Relaxed structures: P-6m2 WC(10-10) on Pm-3m Ca3PN(100)

10 cells of WC(10-10) on 4 of Ca3PN(100), with [1-211] along [001]; the film is strained by +4.9% and +2.3% in the plane and −2.2% along its normal. The learned potential PET-MAD placed the film on the substrate, for up to three pairs of terminations. DFT then relaxed up to 6 Å on each side of the interface, with the rest of the substrate held and the rest of the film rigid, and the same atoms of each slab alone.

The interface (50 C, 60 Ca, 20 N, 20 P and 50 W atoms), relaxed in r2SCAN+rVV10:
200
Lattice="0 9.3948 0 -9.3948 0 0 0 0 50.4" pbc="T T F"
Ca -3.041 -0.001 7.445
Ca -3.041 4.697 7.445
N -2.438 2.343 7.539
N -2.438 7.041 7.539
Ca -0.342 2.348 7.909
Ca -0.342 7.045 7.909
P -9.216 0.001 9.716
Ca -6.713 2.347 9.73
Ca -3.012 2.346 9.736
P -9.216 4.698 9.716
Ca -6.713 7.044 9.73
Ca -3.012 7.044 9.736
P -4.734 4.694 10.018
P -4.734 9.392 10.018
Ca -0.01 2.345 11.823
Ca -0.01 7.043 11.823
N -7.024 2.346 11.994
N -2.355 2.347 12.039
Ca -7.08 4.695 12.02
Ca -2.278 4.695 12.001
N -7.024 7.044 11.994
N -2.355 7.044 12.039
Ca -7.08 9.393 12.02
Ca -2.278 9.392 12.001
Ca -4.696 2.343 12.304
Ca -4.696 7.04 12.304
P -4.697 0 14.375
P 0 0 14.375
Ca -7.046 2.349 14.375
Ca -2.349 2.349 14.375
P -4.697 4.697 14.375
P 0 4.697 14.375
Ca -7.046 7.046 14.375
Ca -2.349 7.046 14.375
Ca -7.046 0 16.724
Ca -2.349 0 16.724
N -7.046 2.349 16.724
Ca -4.697 2.349 16.724
N -2.349 2.349 16.724
Ca 0 2.349 16.724
Ca -7.046 4.697 16.724
Ca -2.349 4.697 16.724
N -7.046 7.046 16.724
Ca -4.697 7.046 16.724
N -2.349 7.046 16.724
Ca 0 7.046 16.724
P -4.697 0 19.073
P 0 0 19.073
Ca -7.046 2.349 19.073
Ca -2.349 2.349 19.073
P -4.697 4.697 19.073
P 0 4.697 19.073
Ca -7.046 7.046 19.073
Ca -2.349 7.046 19.073
Ca -7.046 0 21.421
Ca -2.349 0 21.421
N -7.046 2.349 21.421
Ca -4.697 2.349 21.421
N -2.349 2.349 21.421
Ca 0 2.349 21.421
Ca -7.046 4.697 21.421
Ca -2.349 4.697 21.421
N -7.046 7.046 21.421
Ca -4.697 7.046 21.421
N -2.349 7.046 21.421
Ca 0 7.046 21.421
P -4.697 0 23.77
P 0 0 23.77
Ca -7.046 2.349 23.77
Ca -2.349 2.349 23.77
P -4.697 4.697 23.77
P 0 4.697 23.77
Ca -7.046 7.046 23.77
Ca -2.349 7.046 23.77
Ca 0 2.692 25.911
Ca -0.008 6.724 25.938
Ca -1.96 0.009 26.014
Ca -6.656 4.685 26.028
N -7.072 2.367 26.128
N -7.073 7.011 26.144
N -2.34 2.312 26.241
N -2.356 7.096 26.226
Ca -7.339 9.394 26.213
Ca -2.696 4.701 26.273
Ca -4.715 7.391 26.321
Ca -4.713 2.001 26.394
P -0.119 4.717 28.024
P -0.018 9.384 28.253
Ca -7.41 2.538 28.424
P -4.783 4.643 28.377
Ca -7.33 6.841 28.406
Ca -1.91 2.273 28.51
Ca -2.012 7.203 28.494
P -5.164 9.312 28.646
Ca -4.888 2.556 30.61
Ca -4.978 6.693 30.582
Ca -7.646 9.211 30.64
N -7.259 3.013 30.731
Ca -9.007 5.004 30.711
N -7.336 6.74 31.239
C -7.538 3.354 31.887
C -7.428 6.175 32.521
C -5.74 0.594 32.773
C -3.98 4.191 32.772
C -0.986 5.201 32.81
C -2.898 1.444 32.882
C -0.124 2.337 32.896
C -4.721 7.073 32.918
C -1.947 8.001 32.863
C -8.513 8.954 32.893
W -1.01 0.485 33.49
W -7.634 1.349 33.536
W -1.908 3.309 33.475
W -8.522 4.208 33.485
W -5.555 5.26 33.508
W -2.804 6.129 33.487
W -0.051 7.08 33.479
W -6.583 8.024 33.477
W -3.776 8.924 33.498
W -4.649 2.29 33.559
C -6.173 1.912 35.142
C -7.088 4.724 35.087
C -1.45 6.607 35.149
C -8.036 7.527 35.143
C -2.402 0.024 35.164
C -8.991 0.952 35.186
C -3.308 2.851 35.186
C -0.546 3.775 35.184
C -4.261 5.682 35.174
C -5.224 8.494 35.16
W -7.095 0.031 35.982
W -4.277 0.965 35.991
W -1.464 1.912 35.989
W -8.033 2.858 35.969
W -5.211 3.793 35.978
W -2.388 4.727 35.985
W -8.962 5.674 35.97
W -6.154 6.618 35.976
W -3.334 7.55 35.985
W -0.515 8.485 35.983
C -5.684 0.498 37.644
C -2.865 1.438 37.644
C -0.047 2.377 37.644
C -6.623 3.317 37.644
C -3.805 4.256 37.644
C -0.986 5.196 37.644
C -7.563 6.135 37.644
C -4.744 7.074 37.644
C -1.926 8.014 37.644
C -8.502 8.954 37.644
W -0.987 0.499 38.459
W -7.563 1.438 38.459
W -4.745 2.378 38.459
W -1.926 3.317 38.459
W -8.502 4.257 38.459
W -5.684 5.196 38.459
W -2.866 6.136 38.459
W -0.047 7.075 38.459
W -6.623 8.015 38.459
W -3.805 8.954 38.459
C -2.402 0.028 40.103
C -8.978 0.968 40.103
C -6.16 1.907 40.103
C -3.341 2.847 40.103
C -0.523 3.786 40.103
C -7.099 4.726 40.103
C -4.281 5.665 40.103
C -1.462 6.605 40.103
C -8.039 7.544 40.103
C -5.22 8.484 40.103
W -7.094 0.029 40.94
W -4.276 0.969 40.94
W -1.457 1.908 40.94
W -8.034 2.848 40.94
W -5.215 3.787 40.94
W -2.397 4.726 40.94
W -8.973 5.666 40.94
W -6.155 6.606 40.94
W -3.336 7.545 40.94
W -0.518 8.484 40.94
C -5.687 0.499 42.639
C -2.869 1.439 42.639
C -0.05 2.378 42.639
C -6.627 3.318 42.639
C -3.808 4.257 42.639
C -0.99 5.197 42.639
C -7.566 6.136 42.639
C -4.748 7.076 42.639
C -1.929 8.015 42.639
C -8.506 8.955 42.639
W -0.989 0.499 43.291
W -7.566 1.438 43.291
W -4.747 2.378 43.291
W -1.929 3.317 43.291
W -8.505 4.257 43.291
W -5.687 5.196 43.291
W -2.868 6.136 43.291
W -0.05 7.075 43.291
W -6.626 8.014 43.291
W -3.808 8.954 43.291

The strained slab of P-6m2 WC(10-10) alone (50 C and 50 W atoms), relaxed in r2SCAN+rVV10:
100
Lattice="0 9.3948 0 -9.3948 0 0 0 0 24" pbc="T T F"
C -5.828 0.641 6.809
C -3.01 1.58 6.809
C -0.192 2.52 6.81
C -6.768 3.459 6.809
C -3.95 4.399 6.809
C -1.131 5.338 6.809
C -7.707 6.278 6.809
C -4.889 7.217 6.809
C -2.071 8.156 6.809
C -8.647 9.096 6.809
W -1.133 0.639 7.367
W -7.71 1.579 7.367
W -4.891 2.518 7.367
W -2.073 3.458 7.367
W -8.649 4.397 7.367
W -5.831 5.337 7.367
W -3.012 6.276 7.367
W -0.194 7.216 7.367
W -6.77 8.155 7.367
W -3.952 9.095 7.367
C -2.543 0.17 9.067
C -9.12 1.109 9.067
C -6.301 2.049 9.067
C -3.483 2.988 9.067
C -0.664 3.928 9.067
C -7.241 4.867 9.067
C -4.422 5.807 9.067
C -1.604 6.746 9.067
C -8.18 7.686 9.067
C -5.362 8.625 9.067
W -7.239 0.171 9.869
W -4.42 1.11 9.869
W -1.602 2.05 9.869
W -8.178 2.989 9.869
W -5.36 3.929 9.869
W -2.542 4.868 9.869
W -9.118 5.808 9.869
W -6.3 6.747 9.869
W -3.481 7.686 9.869
W -0.663 8.626 9.869
C -5.83 0.64 11.534
C -3.012 1.579 11.534
C -0.194 2.519 11.534
C -6.77 3.458 11.534
C -3.952 4.398 11.534
C -1.133 5.337 11.534
C -7.709 6.277 11.534
C -4.891 7.216 11.534
C -2.072 8.156 11.534
C -8.649 9.095 11.534
W -1.133 0.64 12.349
W -7.71 1.58 12.349
W -4.891 2.519 12.349
W -2.073 3.459 12.349
W -8.649 4.398 12.349
W -5.831 5.338 12.349
W -3.012 6.277 12.349
W -0.194 7.217 12.349
W -6.77 8.156 12.349
W -3.952 9.096 12.349
C -2.548 0.17 13.993
C -9.125 1.109 13.993
C -6.306 2.049 13.993
C -3.488 2.989 13.993
C -0.669 3.928 13.993
C -7.246 4.867 13.993
C -4.427 5.807 13.993
C -1.609 6.746 13.993
C -8.185 7.686 13.993
C -5.367 8.625 13.993
W -7.241 0.171 14.83
W -4.422 1.11 14.83
W -1.604 2.05 14.83
W -8.18 2.989 14.83
W -5.362 3.929 14.83
W -2.543 4.868 14.83
W -9.12 5.808 14.83
W -6.301 6.747 14.83
W -3.483 7.687 14.83
W -0.664 8.626 14.83
C -5.834 0.641 16.529
C -3.015 1.581 16.529
C -0.197 2.52 16.529
C -6.773 3.46 16.529
C -3.955 4.399 16.529
C -1.136 5.338 16.529
C -7.713 6.278 16.529
C -4.894 7.217 16.529
C -2.076 8.157 16.529
C -8.652 9.096 16.529
W -1.136 0.64 17.181
W -7.712 1.58 17.181
W -4.894 2.519 17.181
W -2.075 3.459 17.181
W -8.652 4.398 17.181
W -5.833 5.338 17.181
W -3.015 6.277 17.181
W -0.196 7.217 17.181
W -6.773 8.156 17.181
W -3.954 9.096 17.181

The interface (50 C, 60 Ca, 20 N, 20 P and 50 W atoms), relaxed in r2SCAN+rVV10:
200
Lattice="0 9.3948 0 -9.3948 0 0 0 0 50.4" pbc="T T F"
Ca -1.992 2.349 7.436
Ca -1.992 7.046 7.436
P -0.387 4.691 7.8
P -0.387 9.389 7.8
Ca -7.16 4.694 9.079
Ca -7.16 9.392 9.079
Ca -9.29 2.343 9.556
Ca -9.29 7.04 9.556
N -6.971 2.348 9.726
N -2.506 2.345 9.69
N -6.971 7.045 9.726
N -2.506 7.042 9.69
Ca -2.227 4.695 9.957
Ca -2.227 9.392 9.957
Ca -4.748 2.348 10.288
Ca -4.748 7.046 10.288
Ca -7.264 2.348 12.034
Ca -7.264 7.045 12.034
Ca -2.212 2.346 12.132
Ca -2.212 7.043 12.132
P -4.595 0.002 12.21
P -0.056 0.003 12.238
P -4.595 4.7 12.21
P -0.056 4.7 12.238
Ca -7.046 0 14.436
Ca -2.349 0 14.436
N -7.046 2.349 14.436
Ca -4.697 2.349 14.436
N -2.349 2.349 14.436
Ca 0 2.349 14.436
Ca -7.046 4.697 14.436
Ca -2.349 4.697 14.436
N -7.046 7.046 14.436
Ca -4.697 7.046 14.436
N -2.349 7.046 14.436
Ca 0 7.046 14.436
P -4.697 0 16.785
P 0 0 16.785
Ca -7.046 2.349 16.785
Ca -2.349 2.349 16.785
P -4.697 4.697 16.785
P 0 4.697 16.785
Ca -7.046 7.046 16.785
Ca -2.349 7.046 16.785
Ca -7.046 0 19.133
Ca -2.349 0 19.133
N -7.046 2.349 19.133
Ca -4.697 2.349 19.133
N -2.349 2.349 19.133
Ca 0 2.349 19.133
Ca -7.046 4.697 19.133
Ca -2.349 4.697 19.133
N -7.046 7.046 19.133
Ca -4.697 7.046 19.133
N -2.349 7.046 19.133
Ca 0 7.046 19.133
P -4.697 0 21.482
P 0 0 21.482
Ca -7.046 2.349 21.482
Ca -2.349 2.349 21.482
P -4.697 4.697 21.482
P 0 4.697 21.482
Ca -7.046 7.046 21.482
Ca -2.349 7.046 21.482
Ca -7.046 0 23.831
Ca -2.349 0 23.831
N -7.046 2.349 23.831
Ca -4.697 2.349 23.831
N -2.349 2.349 23.831
Ca 0 2.349 23.831
Ca -7.046 4.697 23.831
Ca -2.349 4.697 23.831
N -7.046 7.046 23.831
Ca -4.697 7.046 23.831
N -2.349 7.046 23.831
Ca 0 7.046 23.831
P -9.176 0.05 26.014
P -9.212 4.895 26.04
P -4.84 9.32 26.049
Ca -6.891 2.419 26.102
P -4.775 4.762 26.058
Ca -6.885 7.065 26.08
Ca -2.487 6.908 26.237
Ca -3.114 2.176 26.678
Ca -0.283 2.49 27.66
Ca -9.392 7.215 27.865
Ca -6.967 0.205 28.163
Ca -6.753 4.703 28.258
N -7.492 2.474 28.501
N -7.109 7.241 28.465
Ca -4.5 7.376 28.579
N -2.163 7.292 28.698
N -2.268 2.066 28.848
Ca -1.932 9.379 29.881
Ca -4.185 2.503 30.15
Ca -2.095 5.566 30.189
Ca -8.313 2.614 30.567
Ca -7.166 7.03 30.63
P -4.947 5.213 30.691
P -4.805 9.059 31.163
C -3.399 9.378 32.431
C -5.22 5.636 32.474
C -6.051 8.5 32.473
C -0.489 0.954 32.555
C -7.088 1.904 32.57
C -4.221 2.833 32.625
C -1.412 3.778 32.599
C -8.008 4.723 32.586
C -2.327 6.605 32.55
C -8.913 7.529 32.623
W -8.045 0.04 33.211
W -2.362 1.929 33.219
W -6.153 3.736 33.237
W -3.316 4.703 33.231
W -4.225 7.511 33.248
W -1.409 8.433 33.226
W -5.206 0.995 33.271
W -8.99 2.849 33.325
W -0.491 5.653 33.266
W -7.109 6.535 33.337
C -6.602 0.487 34.908
C -3.785 1.424 34.907
C -0.98 2.358 34.936
C -7.534 3.304 34.935
C -4.721 4.246 34.912
C -1.915 5.178 34.911
C -5.64 7.062 34.91
C -2.844 8.003 34.892
C -0.029 8.941 34.917
C -8.49 6.117 34.955
W -1.91 0.482 35.725
W -8.48 1.418 35.742
W -5.667 2.373 35.745
W -2.848 3.299 35.731
W -6.602 5.181 35.744
W -3.784 6.117 35.733
W -0.971 7.064 35.736
W -7.544 8.008 35.739
W -4.723 8.939 35.728
W -0.034 4.242 35.753
C -3.316 0.015 37.402
C -0.497 0.955 37.402
C -7.074 1.895 37.402
C -4.255 2.834 37.402
C -1.437 3.773 37.402
C -8.013 4.713 37.402
C -5.195 5.652 37.402
C -2.376 6.592 37.402
C -8.953 7.531 37.402
C -6.134 8.471 37.402
W -8.013 0.016 38.217
W -5.195 0.956 38.217
W -2.377 1.895 38.217
W -8.953 2.835 38.217
W -6.134 3.774 38.217
W -3.316 4.714 38.217
W -0.497 5.653 38.217
W -7.074 6.593 38.217
W -4.255 7.532 38.217
W -1.437 8.472 38.217
C -6.61 0.485 39.861
C -3.792 1.425 39.861
C -0.973 2.364 39.861
C -7.55 3.304 39.861
C -4.731 4.243 39.861
C -1.913 5.183 39.861
C -8.489 6.122 39.861
C -5.671 7.061 39.861
C -2.852 8.001 39.861
C -0.034 8.94 39.861
W -1.908 0.486 40.698
W -8.484 1.425 40.698
W -5.666 2.365 40.698
W -2.847 3.304 40.698
W -0.029 4.244 40.698
W -6.605 5.183 40.698
W -3.787 6.123 40.698
W -0.968 7.062 40.698
W -7.545 8.002 40.698
W -4.726 8.941 40.698
C -3.319 0.017 42.397
C -0.501 0.956 42.397
C -7.077 1.896 42.397
C -4.259 2.835 42.397
C -1.44 3.775 42.397
C -8.017 4.714 42.397
C -5.198 5.654 42.397
C -2.38 6.593 42.397
C -8.956 7.532 42.397
C -6.138 8.472 42.397
W -8.016 0.016 43.049
W -5.198 0.956 43.049
W -2.379 1.895 43.049
W -8.955 2.834 43.049
W -6.137 3.774 43.049
W -3.318 4.713 43.049
W -0.5 5.653 43.049
W -7.077 6.592 43.049
W -4.258 7.532 43.049
W -1.44 8.471 43.049
